Relaxed crystal structures

Sm2Ti2O7 (Fd-3m), relaxed in r2SCAN+rVV10:
{"group": "Fd-3m", "origin": 2, "cell": {"a": 10.213}, "sites": [["Sm", "16c", 0, 0, 0], ["Ti", "16d", 0.5, 0.5, 0.5], ["O", "8a", 0.125, 0.125, 0.125], ["O", "48f", 0.4235, 0.125, 0.125]]}

Nd2Pt2O7 (Fd-3m), relaxed in r2SCAN+rVV10:
{"group": "Fd-3m", "origin": 2, "cell": {"a": 10.4}, "sites": [["Nd", "16c", 0, 0, 0], ["Pt", "16d", 0.5, 0.5, 0.5], ["O", "8a", 0.125, 0.125, 0.125], ["O", "48f", 0.4159, 0.125, 0.125]]}

Lu2Ti2O7 (Fd-3m), relaxed in r2SCAN+rVV10:
{"group": "Fd-3m", "origin": 2, "cell": {"a": 9.988}, "sites": [["Lu", "16c", 0, 0, 0], ["Ti", "16d", 0.5, 0.5, 0.5], ["O", "8a", 0.125, 0.125, 0.125], ["O", "48f", 0.418, 0.125, 0.125]]}
